Relaxed structures from a DFT study of a Si vacancy near the interface of SiO2 on Si(110)

They can include metastable forms and reference structures, such as a clean host or a free molecule. Learned potentials proposed many of the starting structures, and made any amorphous part.

A periodic cell (H12O146Si303, charge -1, net moment 1 μB), relaxed in HSE06:
461
Lattice="10.8886 11.5491 0 -10.8886 11.5491 0 -0.1241 0.8352 31.0585" pbc="T T T"
Si 1.541 4.092 0.549
Si -9.366 11.863 0.64
Si 1.525 15.638 0.556
Si -2.918 17.642 0.627
Si 2.88 6.049 0.693
Si -2.928 6.09 0.667
Si 1.445 7.896 0.704
Si 1.508 11.862 0.664
Si -2.951 13.72 0.681
Si 7.932 13.717 0.671
Si 2.87 17.592 0.706
Si 1.453 19.451 0.7
Si -8.146 9.869 0.753
Si -2.827 9.933 0.835
Si 2.729 9.866 0.754
Si 8.066 9.938 0.807
Si -7.965 13.749 0.803
Si 2.911 13.747 0.806
Si -4.206 8.039 0.887
Si 6.692 8.04 0.858
Si -4.256 11.773 0.878
Si 6.627 11.77 0.867
Si -4.203 15.696 0.875
Si 6.677 15.69 0.885
Si 0.036 4.124 2.446
Si 0.019 0.302 2.508
Si -1.376 2.207 2.464
Si -1.367 6.045 2.474
Si 0.01 11.851 2.535
Si -1.385 13.756 2.501
Si 0.029 15.671 2.46
Si -1.369 17.596 2.458
Si -0.003 7.962 2.577
Si -1.346 9.911 2.646
Si -0.001 19.512 2.568
Si -1.343 21.462 2.621
Si 4.08 6.044 2.716
Si -6.883 9.89 2.739
Si 3.998 9.885 2.735
Si 4.069 17.59 2.729
Si -5.506 7.995 2.806
Si 5.392 7.997 2.785
Si -5.53 11.807 2.812
Si 5.346 11.803 2.795
Si -6.817 13.764 2.819
Si 4.058 13.762 2.823
Si -5.47 15.679 2.814
Si 5.404 15.676 2.816
Si 1.292 4.135 4.487
Si -2.696 6.048 4.481
Si -9.59 11.838 4.522
Si 1.29 11.838 4.545
Si -2.696 13.754 4.532
Si 8.189 13.752 4.473
Si 1.28 15.682 4.504
Si -2.693 17.6 4.476
Si 2.662 6.05 4.576
Si -4.058 7.975 4.627
Si 1.3 7.968 4.557
Si 6.832 7.977 4.614
Si -8.249 9.905 4.615
Si -2.703 9.904 4.587
Si 2.634 9.903 4.615
Si 8.187 9.906 4.562
Si -4.061 11.827 4.624
Si 6.823 11.825 4.598
Si -8.248 13.764 4.636
Si 2.633 13.763 4.644
Si -4.045 15.68 4.636
Si 6.84 15.677 4.626
Si 2.65 17.598 4.585
Si 1.299 19.521 4.552
Si -1.386 2.204 6.436
Si -0.035 4.135 6.438
Si -1.389 6.058 6.448
Si -0.031 0.282 6.468
Si 4.063 6.049 6.481
Si -5.466 7.977 6.516
Si -0.03 7.975 6.497
Si 5.424 7.979 6.506
Si -6.827 9.911 6.502
Si -1.381 9.904 6.523
Si 4.052 9.908 6.5
Si -5.456 11.839 6.522
Si -0.037 11.835 6.497
Si 5.423 11.833 6.495
Si -6.828 13.761 6.512
Si -1.394 13.754 6.525
Si 4.056 13.76 6.513
Si -5.45 15.677 6.523
Si -0.042 15.681 6.463
Si 5.43 15.681 6.509
Si -1.391 17.609 6.451
Si 4.053 17.599 6.486
Si -0.03 19.527 6.493
Si -1.38 21.453 6.5
Si 1.341 4.135 8.364
Si -2.762 6.064 8.372
Si 2.713 6.053 8.409
Si -4.123 7.987 8.443
Si 1.35 7.98 8.411
Si 6.763 7.981 8.437
Si -8.171 9.912 8.435
Si -2.761 9.912 8.431
Si 2.698 9.913 8.433
Si 8.127 9.902 8.406
Si -9.54 11.832 8.388
Si 1.333 11.842 8.42
Si 6.77 11.83 8.416
Si -8.183 13.759 8.423
Si 2.7 13.76 8.427
Si 8.13 13.756 8.362
Si 1.327 15.676 8.392
Si 6.774 15.684 8.426
Si -2.762 17.606 8.379
Si 2.699 17.6 8.412
Si 1.352 19.533 8.408
Si -4.114 11.842 8.455
Si -2.744 13.759 8.502
Si -4.112 15.676 8.451
Si -1.385 2.207 10.274
Si -0.037 4.143 10.276
Si -1.389 6.073 10.283
Si 4.065 6.051 10.342
Si -0.026 7.996 10.327
Si -1.383 9.921 10.338
Si -10.92 11.825 10.3
Si 5.41 11.83 10.336
Si -6.835 13.759 10.348
Si 4.053 13.758 10.346
Si -0.038 15.673 10.324
Si 5.412 15.685 10.342
Si -1.389 17.603 10.293
Si 4.052 17.61 10.338
Si -0.022 19.524 10.323
Si -1.383 21.446 10.31
Si -5.472 7.99 10.374
Si 5.41 7.986 10.369
Si -6.818 9.922 10.373
Si 4.041 9.912 10.369
Si -5.45 11.852 10.387
Si -0.036 11.851 10.351
Si -5.457 15.671 10.375
Si -1.413 13.762 10.505
Si 1.314 4.148 12.201
Si -2.745 6.08 12.206
Si 2.677 6.072 12.237
Si 8.156 9.894 12.234
Si -9.573 11.818 12.231
Si 6.796 11.814 12.23
Si -8.238 13.757 12.231
Si 2.671 13.756 12.247
Si 8.139 13.754 12.192
Si 1.309 15.677 12.25
Si 6.796 15.692 12.237
Si -2.738 17.592 12.219
Si -4.086 8.021 12.283
Si 1.318 7.998 12.266
Si 6.796 7.974 12.277
Si -8.203 9.905 12.28
Si -2.722 9.939 12.268
Si 2.668 9.928 12.297
Si -4.09 11.857 12.322
Si 1.289 11.853 12.292
Si -4.1 15.665 12.303
Si 2.682 17.603 12.251
Si 1.327 19.53 12.261
Si -2.71 13.77 12.583
Si -1.373 2.201 14.089
Si -0.044 4.141 14.118
Si -1.395 6.085 14.123
Si 4.06 6.076 14.137
Si 5.426 11.821 14.138
Si -6.845 13.74 14.105
Si 4.091 13.739 14.113
Si 5.416 15.677 14.139
Si -1.384 17.596 14.136
Si 4.118 17.651 14.112
Si -5.462 8.033 14.202
Si -0.038 8.01 14.198
Si 5.423 7.979 14.199
Si -6.864 9.922 14.226
Si -1.396 9.943 14.214
Si 4.061 9.892 14.204
Si -5.494 11.836 14.2
Si -5.516 15.673 14.171
Si -0.019 15.661 14.202
Si -0.031 19.523 14.19
Si -1.395 21.439 14.169
Si -0.036 23.368 14.158
Si -0.053 11.892 14.253
Si -1.398 13.807 14.766
Si 1.453 4.108 15.932
Si 1.574 15.714 15.921
Si -2.875 17.473 15.941
Si -2.843 6.092 15.969
Si 2.705 6.065 16.034
Si 8.06 9.877 16.039
Si -2.894 10.052 16.032
Si 6.786 11.841 16.047
Si -4.082 12.109 16.037
Si 8.199 13.751 16.012
Si -4.077 15.411 15.979
Si 6.79 15.66 16.037
Si 2.781 17.674 16.011
Si 1.299 7.968 16.146
Si 2.707 9.871 16.146
Si 1.41 11.821 16.078
Si -9.57 11.855 16.087
Si -8.13 13.719 16.05
Si 2.81 13.723 16.054
Si 1.308 19.529 16.139
Si 6.706 7.93 16.179
Si -4.185 8.056 16.187
Si -8.225 9.91 16.171
Si -1.129 13.925 17.431
Si -1.38 17.474 17.707
Si 0.153 4.209 17.815
Si -1.406 5.952 17.77
Si 0.252 15.788 17.769
Si -1.257 2.335 17.901
Si 4.053 5.928 17.949
Si -0.255 7.992 17.948
Si -1.5 10.006 17.884
Si -5.42 11.817 17.948
Si -0.04 11.838 17.915
Si -5.401 15.598 17.922
Si -1.476 21.511 17.929
Si 5.457 11.781 17.989
Si -6.796 13.723 18.001
Si 4.149 13.732 17.996
Si 5.468 15.666 17.991
Si 4.056 17.549 17.96
Si -0.229 19.501 17.952
Si -0.057 23.374 18.013
Si 5.258 7.915 18.129
Si -6.895 10.001 18.147
Si 3.976 9.967 18.139
Si -5.602 7.962 18.153
O -2.347 14.347 18.496
O -2.255 17.029 19.042
O -2.286 5.516 19.105
O 8.598 14.313 19.115
H 3.236 13.744 19.177
H -7.712 13.757 19.178
O 0.958 4.371 19.258
O 3.15 5.834 19.322
O -2.321 10.137 19.316
O 8.545 10.085 19.333
O -4.478 11.687 19.302
O 0.785 11.689 19.345
O 6.425 11.675 19.319
O -4.464 15.609 19.301
O 0.99 15.872 19.259
O 3.094 17.466 19.291
O -10.045 11.61 19.378
Si -2.857 15.579 19.45
O 6.383 15.689 19.371
O -7.761 10.314 19.532
O 3.051 10.32 19.474
O -4.792 7.68 19.583
O 6.065 7.652 19.559
Si -2.923 4.144 19.684
Si 1.884 5.334 20.175
Si 0.247 7.949 20.223
Si 7.433 10.818 20.235
Si -3.449 10.853 20.212
Si 1.894 16.864 20.173
Si 0.264 19.45 20.232
Si -9.142 10.652 20.321
Si 1.689 10.713 20.277
O 1.074 6.629 20.696
O 0.97 9.326 20.673
O 1.025 18.101 20.737
O 1.053 20.792 20.678
H -1.057 7.907 20.91
H -1.049 19.487 20.898
O -2.373 15.394 20.984
Si -4.752 8.187 21.108
Si 6.085 8.157 21.082
O -4.18 9.694 21.077
O 6.671 9.663 21.074
O -2.595 4.121 21.241
O -2.809 11.896 21.27
O 8.077 11.859 21.293
O 2.483 16.063 21.438
O 2.367 4.513 21.471
O -9.002 11.409 21.735
O 1.892 11.475 21.68
O -6.227 8.229 21.794
O 4.606 8.221 21.756
O -3.969 18.698 22.048
O -3.891 7.2 22.085
O -6.047 15.458 22.24
O -7.913 13.625 22.32
O 3.02 13.646 22.345
O 4.924 15.468 22.336
Si -7.634 15.204 22.477
Si 3.323 15.22 22.498
Si -2.153 16.037 22.45
O -1.748 17.615 22.547
Si -2.18 4.565 22.711
O -4.379 13.486 22.727
O -1.712 6.12 22.812
Si 7.676 12.323 22.787
Si -3.237 12.354 22.756
O 6.57 13.492 22.799
Si -8.873 12.483 22.927
Si 2.017 12.512 22.903
O -0.958 3.67 23.242
Si -4.87 14.933 23.224
O -0.972 15.235 23.191
O -3.576 15.896 23.23
Si -2.787 18.702 23.169
Si -2.784 7.242 23.284
O 0.646 1.622 23.445
Si -6.416 8.326 23.396
Si 4.439 8.316 23.362
O 0.636 13.193 23.4
Si 6.056 14.91 23.362
O -2.47 20.297 23.378
O -2.451 8.83 23.461
O -3.883 11.117 23.534
O 7.028 11.071 23.536
O -3.551 4.329 23.563
O -1.945 12.835 23.569
O 8.981 12.786 23.59
O 3.23 9.291 23.747
O -7.646 9.281 23.767
Si -0.735 13.822 23.942
Si -0.726 2.249 23.979
O 2.913 4.007 24.03
O 4.066 6.854 23.968
O 5.832 8.842 24.01
O 2.922 15.589 24.035
O 4.112 18.408 23.999
O -5.04 8.879 24.058
Si 7.253 9.611 24.142
Si -3.64 9.687 24.193
O -8.226 11.762 24.23
O 2.64 11.768 24.204
H 0.422 9.139 24.568
O 0.803 10.014 24.628
H 0.436 20.684 24.554
O 0.814 21.559 24.632
Si 2.396 10.259 24.736
O -5.519 14.886 24.72
O -2.984 18.255 24.735
O -3.056 6.815 24.846
Si -8.481 10.25 24.754
O 5.32 14.789 24.81
Si -6.972 15.339 25.289
Si 3.879 15.326 25.322
Si 3.586 6.687 25.508
Si 3.603 18.228 25.528
O -0.8 2.511 25.584
O 1.987 6.949 25.642
O -0.786 14.064 25.553
O 2 18.482 25.64
O 7.639 9.826 25.698
O -3.262 9.935 25.742
O -0.608 7.142 25.943
O -0.596 18.66 25.928
O 3.992 5.22 26.05
Si -2.073 17.971 26.044
Si -2.085 6.46 26.095
O -1.819 16.385 26.148
O 3.998 16.759 26.074
O -1.821 4.868 26.156
H 6.752 12.184 26.171
O 4.358 7.824 26.341
O -7.984 10.023 26.284
O 2.91 10.038 26.264
H -4.222 12.246 26.276
O -7.544 14.21 26.283
O 3.241 14.219 26.294
O -6.53 7.814 26.378
Si 0.802 7.031 26.735
Si 6.836 10.826 26.708
Si 0.81 18.561 26.729
Si -1.422 3.424 26.764
Si -4.094 10.878 26.776
Si -1.41 14.949 26.755
O 5.368 10.229 26.924
Si 4.105 9.264 27.033
O -5.539 10.226 26.975
Si -6.796 9.253 27.068
O -2.765 7.028 27.443
O -2.798 18.553 27.369
O -2.726 14.318 27.467
O 8.144 14.343 27.463
O -9.456 12.841 27.584
O 1.399 12.834 27.621
O 0.884 5.76 27.698
O 1.016 8.3 27.697
Si -8.182 13.824 27.707
Si 2.668 13.818 27.736
O 0.895 17.296 27.7
O 1.02 19.835 27.684
O -0.376 3.569 27.993
O -0.37 15.107 27.988
O -3.373 10.876 28.22
O 7.548 10.857 28.155
O 2.218 3.632 28.447
O -0.994 12.014 28.396
O 9.923 12.015 28.365
O -1.185 9.418 28.544
O 2.204 15.168 28.504
O -1.165 20.968 28.535
Si 0.83 4.444 28.602
O -7.017 8.884 28.632
O 3.892 8.895 28.599
O -7.097 13.047 28.624
O 3.779 13.041 28.621
Si 0.819 15.991 28.619
O -3.494 4.955 28.749
O -3.48 16.493 28.729
Si -3.472 6.551 28.809
Si -10.288 12.107 28.757
Si 0.57 12.104 28.794
Si -3.4 14.899 28.822
Si 7.466 14.909 28.821
Si -3.473 18.091 28.762
O -4.983 7.128 28.89
Si 0.378 9.168 28.881
Si -1.942 10.8 28.911
Si 8.965 10.806 28.878
O -4.922 14.393 28.916
O 5.944 14.405 28.908
O -4.985 18.666 28.86
Si 0.398 20.719 28.865
O 1.163 22.145 28.918
O 1.137 10.596 28.956
Si 4.767 7.99 29.622
Si -6.129 7.986 29.651
Si -6.066 13.613 29.727
Si 4.812 13.609 29.722
O -2.603 6.992 30.115
O 8.314 14.475 30.142
O -2.603 18.544 30.069
O 0.609 4.824 30.157
O -10.155 12.857 30.186
O 0.699 12.858 30.22
O -2.557 14.482 30.153
O 0.58 16.385 30.169
O 0.504 8.494 30.34
O 0.524 20.057 30.329
O 3.756 7.018 30.433
O -2.067 10.881 30.512
O 8.81 10.907 30.475
O 3.757 18.548 30.455
O 5.529 8.984 30.637
O 5.531 12.447 30.581
O -5.365 12.451 30.601
O -5.373 8.983 30.668
H -7.328 10.704 30.67
H 3.547 10.708 30.671
O -6.89 14.586 30.719
O 3.993 14.569 30.73
H -5.295 16.569 30.81
H 5.591 16.573 30.814

A periodic cell (H12O146Si303, charge -2), relaxed in HSE06:
461
Lattice="10.8886 11.5491 0 -10.8886 11.5491 0 -0.1241 0.8352 31.0585" pbc="T T T"
Si 1.532 4.093 0.547
Si -9.373 11.864 0.643
Si 1.52 15.638 0.559
Si -2.922 17.641 0.634
Si 2.873 6.049 0.692
Si -2.934 6.087 0.665
Si 1.437 7.896 0.703
Si 1.504 11.862 0.666
Si -2.955 13.72 0.675
Si 7.927 13.717 0.671
Si 2.863 17.593 0.708
Si 1.445 19.451 0.704
Si -8.153 9.869 0.753
Si -2.833 9.933 0.834
Si 2.723 9.866 0.758
Si 8.062 9.937 0.815
Si 2.908 13.747 0.808
Si -7.972 13.75 0.799
Si -4.211 8.037 0.886
Si 6.687 8.04 0.867
Si -4.263 11.773 0.87
Si 6.623 11.769 0.873
Si -4.209 15.694 0.871
Si 6.669 15.688 0.886
Si 0.029 4.124 2.446
Si 0.011 0.302 2.51
Si -1.384 2.206 2.466
Si -1.375 6.044 2.474
Si 0.005 11.851 2.537
Si -1.39 13.755 2.493
Si 0.024 15.67 2.464
Si -1.375 17.595 2.463
Si -0.011 7.961 2.576
Si -1.354 9.911 2.645
Si -0.008 19.511 2.572
Si -1.349 21.462 2.628
Si 4.072 6.044 2.715
Si -6.89 9.889 2.737
Si 3.99 9.885 2.74
Si 4.06 17.589 2.732
Si -5.513 7.993 2.805
Si 5.384 7.998 2.791
Si -5.538 11.806 2.801
Si 5.338 11.804 2.8
Si -6.826 13.764 2.814
Si 4.048 13.761 2.829
Si -5.478 15.679 2.806
Si 5.396 15.674 2.819
Si 1.284 4.135 4.487
Si -2.706 6.047 4.482
Si -9.598 11.837 4.523
Si -2.702 13.753 4.519
Si 8.18 13.752 4.477
Si 1.27 15.681 4.514
Si -2.702 17.6 4.478
Si 2.653 6.051 4.574
Si -4.067 7.973 4.628
Si 1.291 7.968 4.557
Si 6.823 7.978 4.619
Si -8.256 9.903 4.612
Si -2.712 9.903 4.585
Si 2.625 9.904 4.621
Si 8.178 9.906 4.568
Si -4.069 11.827 4.612
Si 1.279 11.837 4.554
Si 6.813 11.826 4.605
Si -8.255 13.763 4.633
Si -4.053 15.679 4.626
Si 6.829 15.676 4.631
Si 2.642 17.596 4.591
Si 1.291 19.52 4.556
Si 2.623 13.762 4.652
Si -1.397 2.203 6.441
Si -0.045 4.134 6.438
Si -0.04 0.282 6.469
Si -1.401 6.056 6.45
Si 4.055 6.051 6.476
Si -5.475 7.972 6.519
Si -0.044 7.976 6.494
Si 5.415 7.983 6.512
Si -6.834 9.907 6.498
Si -1.395 9.903 6.524
Si 4.04 9.91 6.51
Si -5.463 11.836 6.508
Si -0.049 11.834 6.507
Si 5.412 11.835 6.504
Si -6.833 13.761 6.505
Si -1.407 13.754 6.512
Si 4.042 13.76 6.526
Si -5.457 15.68 6.51
Si -0.054 15.68 6.474
Si 5.419 15.678 6.516
Si -1.404 17.609 6.455
Si 4.041 17.595 6.495
Si -0.042 19.525 6.494
Si -1.391 21.454 6.506
Si 1.336 4.135 8.36
Si -2.771 6.057 8.379
Si 2.699 6.061 8.398
Si 1.336 7.984 8.407
Si 6.75 7.989 8.447
Si -8.185 9.903 8.425
Si -2.771 9.904 8.435
Si 2.683 9.919 8.442
Si 8.118 9.908 8.415
Si -9.545 11.831 8.385
Si -4.119 11.839 8.435
Si 1.312 11.843 8.44
Si 6.755 11.834 8.429
Si -8.189 13.759 8.416
Si 2.682 13.759 8.44
Si 8.121 13.756 8.371
Si -4.117 15.678 8.432
Si 1.306 15.673 8.415
Si 6.758 15.679 8.437
Si -2.772 17.613 8.386
Si 2.683 17.592 8.422
Si 1.339 19.528 8.407
Si -4.136 7.977 8.451
Si -2.752 13.758 8.483
Si -1.386 2.207 10.279
Si -0.032 4.139 10.279
Si -1.39 6.067 10.286
Si 4.057 6.06 10.321
Si -0.03 7.994 10.329
Si -1.392 9.918 10.343
Si -10.915 11.828 10.304
Si 5.386 11.838 10.349
Si -6.83 13.758 10.331
Si -5.472 15.685 10.341
Si -1.397 17.605 10.3
Si -0.027 19.524 10.328
Si -1.383 21.451 10.315
Si -5.493 7.971 10.381
Si 5.39 8.002 10.377
Si -6.827 9.913 10.354
Si 4.008 9.928 10.392
Si -5.465 11.835 10.353
Si -0.059 11.859 10.375
Si 4.013 13.758 10.375
Si -0.062 15.662 10.35
Si 5.388 15.676 10.353
Si 4.018 17.593 10.363
Si -1.453 13.76 10.496
Si 1.336 4.142 12.198
Si -2.751 6.071 12.207
Si 2.695 6.071 12.23
Si 8.152 9.902 12.236
Si -9.551 11.824 12.229
Si 6.785 11.819 12.236
Si -8.201 13.757 12.234
Si 8.134 13.754 12.196
Si -4.103 15.664 12.241
Si 6.784 15.688 12.241
Si -2.743 17.598 12.227
Si -4.092 8.013 12.281
Si 1.33 7.992 12.26
Si 6.792 7.981 12.276
Si -8.188 9.905 12.273
Si -2.73 9.934 12.272
Si 2.617 9.964 12.319
Si -4.099 11.856 12.263
Si 2.612 13.756 12.275
Si 1.207 15.651 12.337
Si 2.629 17.566 12.277
Si 1.337 19.537 12.258
Si 1.19 11.878 12.374
Si -2.739 13.768 12.56
Si -1.364 2.201 14.086
Si -0.03 4.136 14.108
Si -1.385 6.076 14.116
Si 4.091 6.071 14.123
Si 5.411 11.83 14.143
Si -6.779 13.738 14.101
Si 4.059 13.738 14.124
Si -5.453 15.687 14.149
Si 5.399 15.668 14.142
Si -1.355 17.623 14.13
Si 4.092 17.638 14.12
Si -0.023 23.373 14.149
Si -5.469 8.01 14.198
Si -0.026 7.997 14.181
Si 5.416 8.002 14.196
Si -6.841 9.922 14.215
Si -1.372 9.925 14.204
Si 4.039 9.906 14.208
Si -5.441 11.814 14.177
Si -0.012 19.542 14.183
Si -1.385 21.45 14.164
Si -0.229 11.998 14.335
Si -0.202 15.556 14.288
Si -1.878 13.826 15.082
Si -3.835 15.5 15.837
Si 1.48 4.104 15.914
Si -3.866 12.022 15.907
Si 1.504 15.698 15.92
Si -2.828 17.611 15.937
Si -2.826 6.059 15.968
Si 2.723 6.068 16.009
Si -2.849 9.924 16.026
Si 8.075 9.912 16.039
Si 6.785 11.856 16.046
Si -8.094 13.717 16.022
Si 8.206 13.751 16.01
Si 6.791 15.645 16.029
Si 2.749 17.643 16.017
Si 1.313 7.966 16.13
Si 2.681 9.897 16.147
Si 1.346 11.833 16.085
Si -9.542 11.858 16.07
Si 2.767 13.723 16.061
Si 1.32 19.534 16.142
Si -4.184 7.993 16.181
Si 6.704 7.995 16.18
Si -8.201 9.91 16.158
Si -1.136 13.908 17.538
Si -1.354 17.479 17.726
Si 0.178 4.201 17.797
Si -1.38 5.945 17.769
Si -5.266 11.825 17.823
Si -5.249 15.589 17.772
Si 0.253 15.762 17.816
Si -1.238 2.333 17.891
Si 4.138 5.886 17.866
Si -0.218 7.982 17.948
Si -1.468 9.987 17.899
Si -6.654 13.723 17.888
Si -1.455 21.52 17.93
Si -0.031 11.847 17.975
Si 5.451 11.786 17.985
Si 4.135 13.734 17.988
Si 5.472 15.66 17.981
Si 4.052 17.542 17.956
Si -0.208 19.509 17.969
Si -0.026 23.378 17.998
Si 5.258 7.921 18.123
Si -5.602 7.954 18.14
Si -6.812 10.047 18.091
Si 3.972 9.967 18.134
O -2.339 14.323 18.627
O -2.26 5.507 19.107
H -7.482 13.777 19.131
O 8.63 14.309 19.121
O -2.231 17.039 19.066
O 0.996 4.351 19.235
O -4.399 11.686 19.231
H 3.246 13.75 19.187
O -4.454 15.65 19.24
O 3.291 5.652 19.263
O -2.29 10.084 19.341
O 8.558 10.107 19.33
O 6.419 11.68 19.319
O 1.002 15.895 19.3
O 3.128 17.46 19.314
O -9.995 11.628 19.354
O 0.805 11.655 19.396
O 6.401 15.678 19.355
O 3.083 10.309 19.499
O -7.645 10.444 19.484
Si -2.859 15.603 19.483
O -4.795 7.673 19.576
O 6.059 7.66 19.561
Si -2.907 4.137 19.676
Si 1.988 5.278 20.118
Si 0.343 7.907 20.205
Si -3.426 10.844 20.19
Si 7.437 10.829 20.228
Si 1.917 16.882 20.196
Si 0.348 19.496 20.235
Si -9.043 10.7 20.277
Si 1.722 10.688 20.309
O 1.259 6.626 20.617
O 1.225 20.803 20.616
O 1.014 9.295 20.707
O 1.067 18.133 20.76
H -0.939 7.783 20.924
O -2.44 15.444 21.038
H -0.932 19.606 20.96
Si -4.755 8.195 21.093
Si 6.094 8.167 21.08
O -4.201 9.71 21.057
O 6.687 9.67 21.074
O -2.602 4.12 21.241
O -2.808 11.89 21.263
O 8.077 11.872 21.288
O 2.412 4.469 21.444
O 2.496 16.081 21.468
O -8.954 11.441 21.708
O 1.928 11.45 21.716
O -6.226 8.226 21.79
O 4.62 8.233 21.766
O -3.885 7.215 22.076
O -3.955 18.713 22.054
O -6.001 15.481 22.267
O -7.84 13.619 22.362
O 3.035 13.648 22.352
O 4.936 15.474 22.354
Si -7.587 15.205 22.481
Si 3.335 15.224 22.512
Si -2.152 16.057 22.496
O -1.736 17.632 22.587
Si -2.174 4.569 22.705
Si -3.221 12.354 22.748
O -4.352 13.498 22.744
O -1.709 6.125 22.807
Si 7.692 12.333 22.784
O 6.585 13.501 22.814
Si -8.841 12.49 22.923
Si 2.039 12.512 22.917
O -0.944 3.68 23.232
O -0.953 15.238 23.19
Si -2.782 18.724 23.183
Si -2.782 7.249 23.275
Si -4.842 14.938 23.262
O -3.549 15.9 23.321
O 0.675 1.642 23.426
Si -6.413 8.322 23.39
Si 4.452 8.328 23.37
O 0.656 13.195 23.411
Si 6.071 14.917 23.376
O -2.459 20.317 23.391
O -2.446 8.836 23.459
O -3.872 11.123 23.534
O 7.044 11.087 23.545
O -3.535 4.335 23.572
O -1.92 12.829 23.555
O 9.008 12.79 23.573
O -7.647 9.27 23.766
O 3.242 9.3 23.759
Si -0.721 13.823 23.938
Si -0.703 2.259 23.964
O 2.93 4.033 24.024
O 4.079 6.865 23.976
O 5.842 8.858 24.022
O 4.122 18.405 24.001
O -5.039 8.885 24.051
O 2.934 15.582 24.052
Si 7.262 9.628 24.152
Si -3.638 9.691 24.188
O -8.233 11.749 24.234
O 2.66 11.783 24.23
H 0.451 9.151 24.463
H 0.435 20.665 24.542
O 0.815 10.018 24.636
O 0.81 21.54 24.626
Si -8.487 10.237 24.75
Si 2.407 10.269 24.746
O -5.519 14.873 24.746
O -3.056 6.822 24.839
O 5.338 14.796 24.826
O -2.99 18.285 24.752
Si -6.974 15.346 25.293
Si 3.894 15.327 25.337
Si 3.588 6.693 25.511
Si 3.612 18.229 25.531
O -0.79 2.519 25.572
O 1.988 6.954 25.637
O -0.788 14.068 25.55
O 2.009 18.485 25.646
O 7.644 9.844 25.71
O -3.268 9.933 25.741
O -0.61 7.138 25.942
O -0.591 18.663 25.931
O -1.829 4.867 26.147
O 3.993 5.226 26.057
Si -2.089 6.46 26.089
O -1.82 16.394 26.147
O 4.007 16.763 26.085
Si -2.071 17.982 26.051
H 6.741 12.194 26.187
O -7.991 10.013 26.282
O 2.91 10.045 26.276
H -4.221 12.248 26.271
O -7.57 14.22 26.277
O 3.258 14.221 26.31
O -6.52 7.818 26.377
O 4.355 7.828 26.351
Si 0.802 7.034 26.73
Si 6.833 10.835 26.72
Si -1.412 14.956 26.749
Si 0.815 18.562 26.731
Si -1.422 3.425 26.753
Si -4.098 10.881 26.772
O 5.369 10.229 26.934
Si 4.103 9.267 27.044
O -5.547 10.237 26.972
Si -6.797 9.254 27.066
O -2.772 7.023 27.439
O -2.789 18.561 27.381
O -2.731 14.325 27.46
O 8.147 14.341 27.457
O -9.464 12.842 27.586
O 1.396 12.837 27.621
O 0.891 5.763 27.692
O 1.013 8.302 27.694
Si -8.192 13.828 27.704
Si 2.668 13.817 27.744
O 0.9 17.296 27.7
O 1.018 19.835 27.69
O -0.378 3.576 27.984
O -0.373 15.111 27.984
O -3.377 10.877 28.216
O 7.542 10.864 28.168
O -0.998 12.015 28.394
O 9.917 12.016 28.37
O 2.211 3.632 28.453
O -1.188 9.42 28.539
O 2.2 15.167 28.51
O -1.17 20.971 28.536
Si 0.826 4.45 28.6
O -7.018 8.884 28.629
O 3.889 8.899 28.608
O 3.772 13.036 28.633
O -7.1 13.05 28.612
Si 0.816 15.992 28.621
O -3.503 4.949 28.74
O -3.481 16.498 28.725
Si -3.479 6.545 28.805
Si -10.294 12.108 28.76
Si 0.566 12.105 28.793
Si -3.406 14.904 28.816
Si 7.465 14.903 28.815
Si -3.472 18.096 28.768
O -4.989 7.123 28.888
Si 0.374 9.17 28.878
Si -1.946 10.801 28.908
Si 8.961 10.808 28.886
O -4.929 14.401 28.907
O 5.943 14.394 28.903
O -4.986 18.671 28.862
Si 0.393 20.72 28.868
O 1.157 22.146 28.919
O 1.133 10.597 28.952
Si 4.765 7.99 29.628
Si -6.133 7.985 29.651
Si -6.071 13.616 29.719
Si 4.811 13.606 29.728
O -2.609 6.984 30.112
O -2.563 14.481 30.145
O 8.309 14.474 30.139
O -2.605 18.546 30.076
O 0.6 4.831 30.153
O -10.162 12.858 30.188
O 0.695 12.857 30.22
O 0.574 16.386 30.169
O 0.498 8.496 30.336
O 0.516 20.058 30.331
O 3.753 7.015 30.434
O -2.072 10.879 30.508
O 8.81 10.904 30.483
O 3.751 18.551 30.455
O 5.526 8.983 30.643
O 5.528 12.443 30.585
O -5.364 12.453 30.586
O -5.375 8.983 30.664
H -7.339 10.705 30.667
H 3.541 10.706 30.675
O -6.898 14.583 30.713
O 3.994 14.569 30.734
H -5.294 16.57 30.799
H 5.586 16.572 30.813
